Relaxed structures from a DFT study of OH adsorbed on amorphous InGaZnO4 with 6.9 OH per nm²

They can include metastable forms and reference structures, such as a clean host or a free molecule. Learned potentials proposed many of the starting structures, and made any amorphous part.

A slab (Ga12H15In12O56Zn12, net moment 1 μB), relaxed in r2SCAN+rVV10 with the first 49 atoms held:
107
Lattice="10.829 0 0 0.3179 10.7511 0 0 0 29" pbc="T T F"
H 6.159 1.301 5.038
H 9.985 6.903 5
O 6.706 1.677 5.732
H 1.831 8.44 5.737
O 10.09 6.826 5.95
H 6.772 5.285 6.134
O 8.868 9.608 6.05
O 2.513 8.651 6.381
H 3.297 10.146 6.561
Zn 3.717 7.121 6.902
Zn 6.086 3.032 7.03
O 6.423 4.947 6.963
O 2.601 5.678 7.016
In 7.698 0.346 7.124
Zn 0.766 6.134 7.088
Ga 9.493 8.29 7.071
O 3.888 10.652 7.162
O 5.386 7.717 7.442
O 4.489 2.702 8.114
O 0.259 7.92 8.051
O 1.716 3.176 8.243
Zn 1.709 9.127 8.236
Ga 4.83 9.322 8.173
O 7.258 2.042 8.269
In 2.622 1.39 8.402
H 9.552 5.044 8.396
O 10.501 5.272 8.447
O 8.415 7.617 8.45
O 6.345 10.305 8.376
In 3.377 4.463 8.578
In 6.727 6.307 8.645
O 9.246 10.389 8.787
O 0.994 0.127 8.881
O 3.435 8.629 9.243
In 5.629 1.426 9.6
O 8.09 4.944 9.619
O 4.987 5.459 9.582
Ga 10.218 0.599 9.681
O 9.913 2.411 9.734
Zn 8.079 2.971 9.749
In 10.23 7.105 9.838
In 7.68 9.351 9.783
In 0.573 3.853 9.89
O 3.678 0.929 10.12
O 2.184 5.177 10.183
Zn 4.381 7.154 10.381
O 6.287 7.765 10.385
O 6.467 2.804 10.964
Zn 2.419 8.977 10.968
O 0.583 8.516 10.823
O 6.618 0.106 10.979
O 1.536 2.329 11.159
O 10.371 5.49 11.197
Zn 5.691 4.589 11.31
O 8.806 8.311 11.4
O 9.946 0.316 11.495
Ga 8.659 4.916 11.508
Ga 2.992 1.16 11.852
O 3.296 7.333 11.892
Ga 7.164 7.562 12.087
Ga 10.313 9.312 12.083
O 7.17 5.738 12.203
O 8.804 3.236 12.324
In 2.307 5.438 12.285
O 3.087 10.092 12.338
In 10.613 2.133 12.401
In 6.628 1.36 12.589
O 4.23 4.596 12.613
O 4.483 1.638 12.869
O 6.046 8.574 13.126
Zn 4.154 8.548 13.16
O 1.652 1.371 13.284
O 0.951 4.122 13.453
Ga 4.694 3.249 13.748
O 11.034 9.495 13.724
O 6.54 3.063 13.934
O 1.426 6.591 13.874
O 7.465 0.166 14.115
Zn 1.972 10.292 14.075
Ga 8.412 3.351 14.291
H 1.898 7.329 14.309
O 8.391 8.007 14.32
O 10 2.129 14.426
O 9.14 5.034 14.409
Ga 7.063 9.28 14.504
Ga 0.198 5.435 14.71
O 3.011 8.71 14.735
In 1.344 2.607 14.983
Zn 10.257 8.551 15.148
O 3.499 3.186 15.203
Zn 8.849 0.826 15.333
Ga 8.475 6.47 15.383
H 3.516 8.837 15.547
O 1.504 0.644 15.797
H 3.537 3.967 15.766
O 10.271 6.792 15.877
O 6.068 9.104 16.02
O 8.139 2.572 16.061
O 0.885 4.317 16.148
H 0.679 0.323 16.201
H 7.2 2.628 16.262
O 9.996 10.15 16.329
O 7.033 6.158 16.386
H 6.555 6.989 16.516
H 6.037 9.897 16.56
H 0.32 4.323 16.927
H 9.666 9.986 17.217

A slab (Ga12H15In12O56Zn12, net moment 1 μB), relaxed in r2SCAN+rVV10 with the first 49 atoms held:
107
Lattice="10.829 0 0 0.3179 10.7511 0 0 0 29" pbc="T T F"
H 6.159 1.301 5.038
H 9.985 6.903 5
O 6.706 1.677 5.732
H 1.831 8.44 5.737
O 10.09 6.826 5.95
H 6.772 5.285 6.134
O 8.868 9.608 6.05
O 2.513 8.651 6.381
H 3.297 10.146 6.561
Zn 3.717 7.121 6.902
Zn 6.086 3.032 7.03
O 6.423 4.947 6.963
O 2.601 5.678 7.016
In 7.698 0.346 7.124
Zn 0.766 6.134 7.088
Ga 9.493 8.29 7.071
O 3.888 10.652 7.162
O 5.386 7.717 7.442
O 4.489 2.702 8.114
O 0.259 7.92 8.051
O 1.716 3.176 8.243
Zn 1.709 9.127 8.236
Ga 4.83 9.322 8.173
O 7.258 2.042 8.269
In 2.622 1.39 8.402
H 9.552 5.044 8.396
O 10.501 5.272 8.447
O 8.415 7.617 8.45
O 6.345 10.305 8.376
In 3.377 4.463 8.578
In 6.727 6.307 8.645
O 9.246 10.389 8.787
O 0.994 0.127 8.881
O 3.435 8.629 9.243
In 5.629 1.426 9.6
O 8.09 4.944 9.619
O 4.987 5.459 9.582
Ga 10.218 0.599 9.681
O 9.913 2.411 9.734
Zn 8.079 2.971 9.749
In 10.23 7.105 9.838
In 7.68 9.351 9.783
In 0.573 3.853 9.89
O 3.678 0.929 10.12
O 2.184 5.177 10.183
Zn 4.381 7.154 10.381
O 6.287 7.765 10.385
O 6.467 2.804 10.964
Zn 2.419 8.977 10.968
O 0.583 8.516 10.823
O 6.619 0.107 10.979
O 1.535 2.328 11.16
O 10.371 5.489 11.196
Zn 5.69 4.589 11.31
O 8.806 8.311 11.4
O 9.946 0.316 11.495
Ga 8.659 4.916 11.508
Ga 2.993 1.159 11.852
O 3.296 7.333 11.892
Ga 7.164 7.562 12.087
Ga 10.313 9.312 12.083
O 7.17 5.738 12.203
O 8.804 3.237 12.324
In 2.305 5.44 12.285
O 3.086 10.092 12.339
In 10.611 2.132 12.402
In 6.628 1.361 12.589
O 4.228 4.596 12.613
O 4.483 1.639 12.869
O 6.044 8.575 13.124
Zn 4.153 8.549 13.161
O 1.651 1.375 13.284
O 0.95 4.125 13.454
Ga 4.693 3.25 13.749
O 11.031 9.499 13.726
O 6.539 3.065 13.933
O 1.417 6.597 13.868
O 7.464 0.167 14.115
Zn 1.97 10.292 14.077
Ga 8.411 3.352 14.292
H 1.893 7.332 14.306
O 8.389 8.008 14.319
O 9.999 2.131 14.427
O 9.138 5.035 14.409
Ga 7.061 9.281 14.502
Ga 0.196 5.438 14.708
O 3.009 8.709 14.735
In 1.344 2.61 14.983
Zn 10.254 8.553 15.148
O 3.5 3.186 15.204
Zn 8.848 0.827 15.334
Ga 8.472 6.471 15.383
H 3.514 8.833 15.547
O 1.505 0.647 15.797
H 3.54 3.966 15.77
O 10.267 6.793 15.878
O 6.06 9.107 16.015
O 8.137 2.573 16.061
O 0.887 4.323 16.148
H 0.68 0.327 16.201
H 7.197 2.629 16.26
O 9.995 10.152 16.331
O 7.026 6.16 16.381
H 6.547 6.991 16.508
H 6.025 9.902 16.552
H 0.324 4.33 16.928
H 9.664 9.988 17.218

A slab (Ga12H15In12O56Zn12, net moment 1 μB), relaxed in r2SCAN+rVV10 with the first 49 atoms held:
107
Lattice="10.829 0 0 0.3179 10.7511 0 0 0 29" pbc="T T F"
H 6.159 1.301 5.038
H 9.985 6.903 5
O 6.706 1.677 5.732
H 1.831 8.44 5.737
O 10.09 6.826 5.95
H 6.772 5.285 6.134
O 8.868 9.608 6.05
O 2.513 8.651 6.381
H 3.297 10.146 6.561
Zn 3.717 7.121 6.902
Zn 6.086 3.032 7.03
O 6.423 4.947 6.963
O 2.601 5.678 7.016
In 7.698 0.346 7.124
Zn 0.766 6.134 7.088
Ga 9.493 8.29 7.071
O 3.888 10.652 7.162
O 5.386 7.717 7.442
O 4.489 2.702 8.114
O 0.259 7.92 8.051
O 1.716 3.176 8.243
Zn 1.709 9.127 8.236
Ga 4.83 9.322 8.173
O 7.258 2.042 8.269
In 2.622 1.39 8.402
H 9.552 5.044 8.396
O 10.501 5.272 8.447
O 8.415 7.617 8.45
O 6.345 10.305 8.376
In 3.377 4.463 8.578
In 6.727 6.307 8.645
O 9.246 10.389 8.787
O 0.994 0.127 8.881
O 3.435 8.629 9.243
In 5.629 1.426 9.6
O 8.09 4.944 9.619
O 4.987 5.459 9.582
Ga 10.218 0.599 9.681
O 9.913 2.411 9.734
Zn 8.079 2.971 9.749
In 10.23 7.105 9.838
In 7.68 9.351 9.783
In 0.573 3.853 9.89
O 3.678 0.929 10.12
O 2.184 5.177 10.183
Zn 4.381 7.154 10.381
O 6.287 7.765 10.385
O 6.467 2.804 10.964
Zn 2.419 8.977 10.968
O 0.58 8.501 10.874
O 6.623 0.107 10.969
O 1.563 2.311 11.154
O 10.401 5.469 11.167
Zn 5.698 4.587 11.272
O 8.797 8.301 11.393
O 9.966 0.325 11.508
Ga 8.704 4.956 11.65
Ga 2.998 1.143 11.862
O 3.297 7.329 11.894
Ga 7.147 7.554 12.105
Ga 10.271 9.314 12.071
O 8.755 3.149 12.239
O 7.103 5.729 12.16
In 2.338 5.429 12.262
In 10.613 2.19 12.379
O 3.041 10.09 12.364
In 6.661 1.356 12.572
O 4.249 4.57 12.621
O 4.487 1.619 12.884
O 5.998 8.601 13.084
Zn 4.123 8.545 13.183
O 1.583 1.36 13.287
O 0.965 4.069 13.374
Ga 4.732 3.231 13.754
O 9.168 5.182 13.787
O 1.33 6.622 13.769
O 10.828 9.605 13.801
O 7.524 0.091 14.022
O 6.577 2.967 14.017
Zn 1.911 10.269 14.08
Ga 8.414 3.44 14.207
O 8.308 7.908 14.248
H 1.855 7.278 14.276
O 9.858 2.158 14.456
Ga 10.946 5.408 14.527
Ga 7.047 9.244 14.462
Zn 9.3 0.344 14.718
O 2.906 8.662 14.719
In 1.372 2.617 14.974
Zn 10.121 8.355 15.139
O 3.507 3.188 15.198
Ga 8.323 6.197 15.243
H 3.379 8.782 15.551
O 1.462 0.649 15.781
H 3.588 3.945 15.79
O 10.1 6.589 15.792
O 5.993 9.191 15.943
O 8.339 4.201 15.955
O 0.744 4.301 16.036
O 6.699 6.27 16.039
H 6.372 7.172 16.156
H 0.702 0.324 16.291
O 10.02 9.996 16.286
H 7.493 4.106 16.406
H 6.022 9.993 16.471
H 10.869 4.274 16.696
H 9.44 9.989 17.051
